Relaxed surfaces of MoLuSc22Se24S24 (P1)

Miller indices refer to the conventional cell with roughly a = 11.4 Å, b = 10.2 Å, c = 14.2 Å, alpha = 74.4°, beta = 75.0°, gamma = 88.7°. A slab's termination, or an adsorbate's site, needn't be the most stable one. Unless it was free, the lattice is the bulk crystal's, which may come from another functional.

A (011) slab (2 Lu, 2 Mo, 48 S, 44 Sc and 48 Se atoms, net moment 6 μB), relaxed in r2SCAN with the first 72 atoms held:
144
Lattice="11.4936 0 0 3.549 14.81 0 0 0 32.3579" pbc="T T F"
S 2.683 3.111 12.219
S 6.517 3.11 12.217
S 10.349 3.099 12.174
S 4.512 11.07 12.59
S 8.319 11.095 12.596
S 12.16 11.063 12.585
Se 0.684 0.041 12.713
Se 4.442 0.137 12.774
Se 8.259 0.093 12.786
Sc 8.457 4.581 13.043
Sc 12.242 4.584 13.049
Sc 4.602 4.593 13.083
Se 2.641 8.125 13.34
Se 6.472 8.128 13.341
Se 10.296 8.135 13.333
Sc 10.263 12.617 13.277
Sc 14.09 12.597 13.253
Sc 6.409 12.658 13.259
Se 2.658 6.02 14.386
Se 6.523 6.021 14.384
Se 10.334 6.028 14.377
Sc 2.725 1.541 14.475
Sc 6.53 1.546 14.467
Lu 10.397 1.466 14.46
Sc 4.545 9.568 14.655
Sc 8.368 9.58 14.653
Sc 12.203 9.56 14.652
Se 8.537 14.046 14.964
Se 12.344 13.952 14.973
Se 4.689 14.063 14.978
S 4.639 3.089 15.149
S 8.447 3.097 15.144
S 0.845 3.107 15.151
S 10.291 11.047 15.514
S 14.123 11.042 15.508
S 6.453 11.062 15.513
S 4.559 8.27 16.848
S 8.389 8.274 16.844
S 12.216 8.268 16.847
S 2.85 1.436 17.204
S 6.682 1.436 17.198
S 10.518 1.425 17.264
Se 2.489 5.291 17.39
Se 6.319 5.285 17.384
Se 10.143 5.297 17.382
Sc 2.638 9.745 17.702
Sc 6.477 9.755 17.695
Sc 10.303 9.753 17.703
Sc 0.954 2.99 17.887
Sc 4.779 2.985 17.879
Sc 8.598 3 17.872
Se 4.454 13.331 18.039
Se 8.362 13.303 17.956
Se 12.275 13.327 18.029
Se 4.537 11.184 19.02
Se 8.378 11.2 19.012
Se 12.216 11.189 19.029
Sc 4.591 6.689 19.083
Sc 8.421 6.697 19.088
Sc 12.242 6.692 19.08
Mo 14.101 14.738 19.264
Sc 6.429 14.756 19.272
Sc 10.279 14.755 19.265
Se 3.049 4.384 19.575
Se 6.873 4.395 19.578
Se 10.702 4.397 19.569
S 2.682 8.227 19.759
S 6.516 8.241 19.754
S 10.346 8.244 19.765
S 0.937 1.419 20.108
S 4.809 1.417 20.121
S 8.677 1.417 20.096
S 4.338 12.77 7.686
S 8.175 12.765 7.679
S 11.996 12.766 7.687
S 10.387 6.01 8.007
S 2.721 6.058 8.001
S 6.56 6.057 7.999
Se 5.776 9.714 8.069
Se 9.614 9.7 8.063
Se 13.436 9.71 8.071
Se 4.599 3.066 8.514
Se 8.544 3.117 8.625
Se 12.16 3.117 8.628
Sc 6.273 14.079 8.555
Sc 10.095 14.08 8.568
Sc 13.922 14.078 8.567
Sc 4.634 7.347 8.933
Sc 8.474 7.335 8.931
Sc 12.289 7.345 8.93
Se 0.784 0.952 9.587
Se 4.621 0.959 9.591
Se 8.46 0.957 9.596
Sc 4.404 11.236 9.823
Sc 8.233 11.231 9.82
Sc 12.057 11.233 9.822
Sc 2.684 4.401 9.955
Sc 6.535 4.399 9.951
Mo 10.358 4.467 9.984
Se 2.709 9.004 10.249
Se 6.54 9.006 10.246
Se 10.365 9 10.249
S 6.307 12.749 10.585
S 10.127 12.749 10.598
S 13.957 12.739 10.594
S 4.612 5.872 10.939
S 8.464 5.897 10.944
S 12.248 5.899 10.942
S 6.432 13.474 21.402
S 10.261 13.473 21.398
S 14.102 13.482 21.37
S 12.383 6.544 21.747
S 4.74 6.555 21.749
S 8.554 6.582 21.758
Se 4.531 10.276 22.044
Se 8.305 10.321 22.098
Se 12.111 10.303 22.058
Sc 0.961 0.144 22.385
Sc 4.803 0.142 22.414
Sc 8.647 0.131 22.383
Sc 2.793 8.048 22.501
Sc 6.617 8.098 22.537
Sc 10.473 8.079 22.546
Se 2.856 3.558 22.746
Se 10.51 3.559 22.743
Se 6.685 3.554 22.754
Lu 14.096 11.931 23.427
Sc 6.412 11.997 23.411
Sc 10.226 11.987 23.401
Se 2.886 1.459 23.837
Se 6.742 1.451 23.838
Se 10.556 1.458 23.831
Sc 4.762 5.238 23.788
Sc 8.582 5.246 23.784
Sc 12.416 5.227 23.79
Se 12.834 9.503 24.232
Se 5.212 9.648 24.281
Se 9.072 9.615 24.272
S 8.316 13.276 24.347
S 4.547 13.323 24.369
S 12.1 13.286 24.357
S 2.854 6.547 24.662
S 10.514 6.538 24.678
S 6.681 6.565 24.666

A (011) slab (2 Lu, 2 Mo, 48 S, 44 Sc and 48 Se atoms, net moment 6 μB), relaxed in r2SCAN with the first 72 atoms held:
144
Lattice="11.4936 0 0 3.549 14.81 0 0 0 32.4103" pbc="T T F"
S 4.559 8.27 12.293
S 8.389 8.274 12.289
S 12.216 8.268 12.293
S 2.85 1.436 12.65
S 6.682 1.436 12.644
S 10.518 1.425 12.71
Se 2.489 5.291 12.836
Se 6.319 5.285 12.83
Se 10.143 5.297 12.828
Sc 2.638 9.745 13.147
Sc 6.477 9.755 13.141
Sc 10.303 9.753 13.148
Sc 0.954 2.99 13.333
Sc 4.779 2.985 13.325
Sc 8.598 3 13.317
Se 8.362 13.303 13.402
Se 4.454 13.331 13.484
Se 12.275 13.327 13.475
Sc 4.591 6.689 14.528
Sc 8.421 6.697 14.533
Sc 12.242 6.692 14.526
Se 4.537 11.184 14.466
Se 8.378 11.2 14.457
Se 12.216 11.189 14.474
Mo 14.101 14.738 14.71
Sc 6.429 14.756 14.718
Sc 10.279 14.755 14.711
Se 3.049 4.384 15.02
Se 6.873 4.395 15.024
Se 10.702 4.397 15.014
S 2.682 8.227 15.205
S 6.516 8.241 15.199
S 10.346 8.244 15.21
S 8.677 1.417 15.541
S 0.937 1.419 15.553
S 4.809 1.417 15.566
S 14.118 13.427 16.844
S 6.452 13.438 16.889
S 10.286 13.437 16.887
S 4.732 6.587 17.259
S 8.539 6.612 17.265
S 12.38 6.58 17.254
Se 4.454 10.368 17.382
Se 8.212 10.464 17.443
Se 12.028 10.42 17.456
Sc 0.969 0.101 17.718
Sc 8.677 0.098 17.713
Sc 4.822 0.11 17.752
Sc 2.817 8.114 17.922
Sc 10.483 8.134 17.946
Sc 6.629 8.175 17.928
Se 2.861 3.642 18.009
Se 6.692 3.645 18.01
Se 10.516 3.652 18.003
Se 10.554 1.545 19.046
Se 2.878 1.538 19.056
Se 6.743 1.538 19.053
Lu 14.166 11.793 19.129
Sc 6.494 11.868 19.144
Sc 10.299 11.873 19.136
Sc 4.766 5.085 19.325
Sc 8.589 5.097 19.322
Sc 12.424 5.077 19.321
Se 12.564 9.469 19.643
Se 4.909 9.581 19.648
Se 8.757 9.563 19.634
S 4.614 13.435 19.82
S 8.408 13.416 19.818
S 12.216 13.424 19.813
S 2.849 6.559 20.177
S 6.673 6.579 20.183
S 10.511 6.564 20.183
S 2.676 3.111 7.746
S 6.505 3.11 7.742
S 10.338 3.157 7.683
S 12.256 11.208 8.044
Se 3.879 14.757 8.038
S 4.623 11.191 8.06
S 8.441 11.234 8.062
Se 4.144 0.086 8.156
Se 8.009 0.097 8.227
Se 2.648 8.233 8.537
Se 6.474 8.234 8.545
Sc 4.603 4.441 8.602
Sc 8.439 4.439 8.603
Sc 12.26 4.434 8.614
Se 10.299 8.216 8.554
Sc 6.514 12.516 8.989
Sc 10.355 12.505 9.012
Sc 14.175 12.465 8.978
Se 2.676 6.13 9.621
Se 6.513 6.127 9.62
Se 10.337 6.123 9.661
Lu 10.375 1.511 9.847
Sc 2.754 1.62 9.895
Sc 6.538 1.619 9.899
Sc 4.572 9.532 9.999
Sc 8.396 9.547 9.995
Sc 12.23 9.522 9.991
Se 4.599 14.188 10.272
Se 8.438 14.166 10.332
Se 12.258 14.055 10.393
S 0.815 3.124 10.659
S 4.629 3.146 10.661
S 8.438 3.132 10.659
S 2.656 11.002 10.991
S 6.485 11.029 10.995
S 10.322 11.008 10.995
S 0.924 3.824 21.481
S 4.758 3.822 21.481
S 8.586 3.827 21.475
S 6.62 11.73 21.824
S 10.453 11.735 21.811
S 14.294 11.74 21.858
Se 2.832 0.668 22.17
Se 6.664 0.663 22.181
Se 10.492 0.68 22.167
Sc 2.844 5.3 22.476
Sc 6.675 5.306 22.473
Sc 10.504 5.301 22.476
Sc 4.695 13.241 22.621
Sc 8.515 13.244 22.591
Sc 12.343 13.265 22.589
Se 4.731 8.78 22.757
Se 12.453 8.778 22.76
Se 8.587 8.721 22.855
Sc 0.902 2.339 23.48
Sc 4.733 2.34 23.482
Sc 8.567 2.344 23.481
Mo 2.836 10.337 23.745
Se 8.601 6.609 23.924
Se 4.76 6.68 23.874
Se 12.441 6.677 23.875
Sc 6.642 10.418 23.867
Sc 10.512 10.427 23.852
Se 7.144 14.77 24.345
Se 14.806 14.778 24.344
S 2.811 3.627 24.417
S 6.639 3.631 24.414
S 10.476 3.63 24.418
Se 10.988 14.788 24.361
S 4.684 11.679 24.722
S 8.591 11.728 24.729
S 12.497 11.702 24.674

A (010) slab (2 Lu, 2 Mo, 48 S, 44 Sc and 48 Se atoms, net moment 6 μB), relaxed in r2SCAN with the first 72 atoms held:
144
Lattice="11.4936 0 0 3.7692 13.8466 0 0 0 32.7989" pbc="T T F"
S 0.937 0.613 12.442
S 8.677 0.604 12.434
S 4.809 0.62 12.453
S 2.849 7.527 12.467
S 6.673 7.545 12.457
S 10.511 7.535 12.468
Se 2.861 3.907 12.792
Se 6.692 3.91 12.792
Se 10.516 3.91 12.781
Sc 4.766 5.859 12.813
Sc 8.589 5.867 12.803
Sc 12.424 5.851 12.815
Se 8.582 10.844 12.787
Se 4.675 10.92 12.829
Se 12.495 10.911 12.825
Sc 6.649 12.805 12.8
Sc 10.499 12.799 12.795
Mo 14.322 12.786 12.806
Sc 0.969 1.072 14.935
Sc 8.677 1.066 14.932
Sc 4.822 1.102 14.954
Se 2.878 3.035 14.975
Se 6.743 3.034 14.973
Se 10.554 3.034 14.963
Sc 2.858 8.021 14.967
Sc 6.697 8.024 14.955
Sc 10.524 8.027 14.962
Se 4.757 9.973 14.991
Se 8.598 9.979 14.974
Se 12.436 9.982 14.994
S 4.779 6.352 15.313
S 8.609 6.352 15.307
S 12.436 6.35 15.313
S 14.338 13.229 15.271
S 6.672 13.267 15.297
S 10.506 13.265 15.297
S 1.065 1.371 17.486
S 4.859 1.357 17.496
S 8.667 1.359 17.488
S 2.902 8.259 17.512
S 6.737 8.266 17.499
S 10.566 8.276 17.505
Se 2.709 4.492 17.701
Se 6.539 4.483 17.701
Se 10.363 4.49 17.692
Se 4.674 11.307 17.71
Se 8.432 11.419 17.692
Se 12.249 11.395 17.73
Sc 4.812 6.662 18.032
Sc 8.641 6.671 18.031
Sc 12.463 6.663 18.029
Sc 6.714 13.599 18.025
Sc 10.519 13.597 18.016
Lu 14.386 13.533 18.064
Sc 1.174 3.106 19.605
Sc 4.999 3.097 19.603
Sc 8.819 3.103 19.587
Sc 3.037 9.985 19.614
Sc 6.849 10.035 19.578
Sc 10.703 10.016 19.619
Se 3.269 5.271 19.935
Se 7.094 5.281 19.93
Se 10.923 5.276 19.922
Se 5.129 12.229 19.924
Se 8.977 12.206 19.925
Se 12.784 12.142 19.995
S 3.07 1.492 20.131
S 6.903 1.489 20.126
S 4.952 8.405 20.137
S 8.759 8.427 20.125
S 12.6 8.396 20.138
S 10.738 1.524 20.183
S 6.649 5.36 7.527
S 10.486 5.389 7.547
S 4.728 12.298 7.531
S 8.52 12.319 7.536
S 12.305 12.347 7.533
Se 6.004 1.678 7.649
Se 9.842 1.7 7.64
S 2.812 5.353 7.555
Se 7.918 8.625 7.627
Se 2.174 1.678 7.654
Se 4.147 8.475 7.688
Se 11.784 8.662 7.67
Sc 10.422 10.98 8.35
Sc 4.738 4.019 8.363
Sc 8.571 4.039 8.36
Sc 12.388 4.019 8.364
Lu 14.246 10.877 8.359
Sc 6.626 10.964 8.359
Sc 6.684 7.107 9.527
Sc 0.981 0.18 9.58
Sc 4.806 0.19 9.579
Sc 8.635 0.196 9.568
Sc 2.871 7.064 9.61
Sc 10.534 7.099 9.567
Se 2.929 2.355 9.841
Se 6.758 2.369 9.832
Se 10.587 2.357 9.838
Se 8.664 9.273 9.825
Se 12.468 9.232 9.917
Se 4.851 9.267 9.855
S 4.78 5.58 10.304
S 8.583 5.615 10.288
S 12.412 5.578 10.306
S 6.645 12.518 10.301
S 10.47 12.526 10.296
S 14.301 12.543 10.347
S 1.159 3.442 22.209
S 5.02 3.41 22.206
S 8.884 3.43 22.195
S 3.053 10.328 22.221
S 10.715 10.34 22.232
S 6.873 10.352 22.212
Sc 3.085 1.773 22.717
Sc 6.95 1.77 22.712
Mo 10.768 1.824 22.704
Sc 4.967 8.687 22.74
Sc 8.785 8.689 22.718
Sc 12.624 8.679 22.744
Se 3.052 6.71 22.912
Se 6.88 6.71 22.893
Se 10.707 6.716 22.889
Se 8.791 13.628 22.942
Se 4.849 13.765 22.881
Se 12.739 13.764 22.88
Sc 8.887 4.118 24.547
Sc 5.036 4.162 24.547
Sc 1.187 4.118 24.561
Sc 3.062 11.094 24.557
Sc 6.904 11.084 24.559
Sc 10.706 11.065 24.578
S 10.778 2.524 25.06
S 3.121 2.585 25.064
S 6.946 2.588 25.059
S 4.981 9.535 25.087
S 8.795 9.502 25.073
S 12.636 9.528 25.092
Se 4.974 13 25.134
Se 12.636 12.992 25.131
Se 3.103 6.044 25.192
Se 6.962 6.047 25.172
Se 10.776 6.038 25.166
Se 8.809 12.982 25.231

A (012) slab (2 Lu, 2 Mo, 48 S, 44 Sc and 48 Se atoms, net moment 4 μB), relaxed in r2SCAN with the first 49 atoms held:
144
Lattice="11.4936 0 0 3.3288 21.3844 0 0 0 28.0717" pbc="T T F"
Lu 10.397 4.047 12.146
Sc 2.725 4.108 12.192
Sc 6.53 4.116 12.187
Sc 8.457 7.468 12.212
Sc 12.242 7.468 12.218
Sc 4.371 14.788 12.182
Sc 8.201 14.793 12.189
Sc 12.022 14.792 12.181
Sc 4.602 7.462 12.253
Sc 10.083 18.147 12.258
Sc 13.911 18.141 12.254
Sc 6.257 18.153 12.252
S 0.845 5.23 13.477
S 4.639 5.214 13.468
S 8.447 5.223 13.467
S 6.296 15.899 13.457
S 10.125 15.897 13.468
S 13.955 15.884 13.455
Se 2.658 8.188 14.044
Se 6.523 8.19 14.043
Se 10.334 8.199 14.039
Se 2.641 10.538 14.008
Se 6.472 10.54 14.01
Se 10.296 10.55 14.007
Se 8.142 21.241 14.019
Se 4.317 18.871 14.065
Se 8.158 18.889 14.064
Se 11.996 18.871 14.074
Se 4.234 21.231 14.105
Se 12.055 21.231 14.095
S 2.85 2.836 14.609
S 6.682 2.839 14.604
S 4.512 13.518 14.601
S 8.319 13.538 14.618
S 12.16 13.514 14.594
S 10.518 2.8 14.659
Sc 2.88 0.6 15.832
Sc 6.73 0.602 15.825
Mo 10.552 0.588 15.817
Sc 4.545 11.272 15.817
Sc 8.368 11.284 15.82
Sc 12.203 11.267 15.81
Sc 0.954 3.944 15.896
Sc 4.779 3.942 15.887
Sc 8.598 3.959 15.886
Sc 2.597 14.61 15.858
Sc 10.263 14.618 15.889
Sc 6.409 14.662 15.89
Se 4.233 16.876 16.343
Se 3.314 16.908 6.662
Se 10.33 4.467 7.286
Se 6.464 18.972 7.296
Se 13.842 18.976 7.317
Se 8.322 5.478 7.645
Se 8.575 7.905 7.649
Se 12.148 7.795 7.8
Se 5.347 16.928 7.814
S 1.062 0.35 8.287
S 4.826 0.329 8.341
S 8.744 0.251 8.293
S 2.686 11.016 8.282
S 6.61 10.951 8.279
S 10.365 10.994 8.266
Sc 4.411 19.293 9.16
Se 11.433 3.724 9.347
Sc 2.358 8.692 9.369
Mo 10.396 8.711 9.38
Sc 6.779 8.728 9.464
Sc 12.22 19.431 9.478
Sc 7.998 19.501 9.475
Sc 4.637 11.675 9.645
Sc 12.258 11.78 9.646
Sc 6.821 1.058 9.674
Sc 10.684 1.201 9.669
Sc 8.497 11.764 9.682
Sc 2.825 1.188 9.756
Se 5.793 14.216 9.94
Se 7.979 3.53 10.009
Se 4.162 3.601 9.957
Se 9.646 14.284 9.976
Se 13.45 14.271 9.959
S 4.601 9.416 10.649
S 8.137 17.271 10.745
S 10.108 20.172 10.745
S 2.662 6.532 10.819
S 6.52 6.553 10.781
S 10.329 6.579 10.807
S 11.988 17.245 10.761
S 4.314 17.22 10.907
S 14.058 20.243 10.852
S 6.153 20.272 10.89
S 8.51 9.632 10.963
S 12.177 9.645 10.952
Se 4.858 1.968 11.593
Se 1.034 2.078 11.591
Se 2.702 12.642 11.581
Se 6.503 12.612 11.644
Se 10.345 12.643 11.621
Se 8.629 1.821 11.678
Se 6.43 6.124 16.336
Se 11.827 16.826 16.29
Se 2.645 6.057 16.493
Se 10.352 6.051 16.494
Se 8.059 16.772 16.463
S 8.407 9.121 17.142
S 10.062 19.837 17.141
S 13.905 19.842 17.089
S 0.971 1.515 17.164
S 4.605 9.131 17.162
S 10.305 12.178 17.166
S 8.681 1.487 17.255
S 12.088 9.179 17.278
S 2.657 12.075 17.348
S 6.457 12.173 17.308
S 6.093 19.898 17.262
S 4.829 1.434 17.379
Se 4.88 15.195 18.038
Se 3.386 4.454 18.145
Se 8.766 15.143 18.122
Se 11.069 4.432 18.164
Se 12.71 14.941 18.181
Se 7.372 4.336 18.293
Sc 4.656 6.867 18.317
Sc 10.078 17.564 18.302
Sc 8.322 6.796 18.37
Sc 2.633 9.828 18.415
Lu 13.8 17.472 18.367
Sc 6.119 17.649 18.409
Sc 8.119 20.55 18.425
Sc 12.141 6.939 18.47
Sc 12.126 20.687 18.514
Sc 6.633 9.968 18.585
Sc 10.074 10.088 18.829
Sc 4.058 20.814 18.788
S 8.114 18.488 19.729
S 6.437 7.73 19.764
S 10.239 7.679 19.791
S 2.668 7.785 19.751
S 4.291 18.412 19.8
S 11.837 18.462 19.755
Se 0.452 1.312 20.533
Se 9.793 12.011 20.529
Se 8.093 10.395 20.725
Se 13.558 21.093 20.679
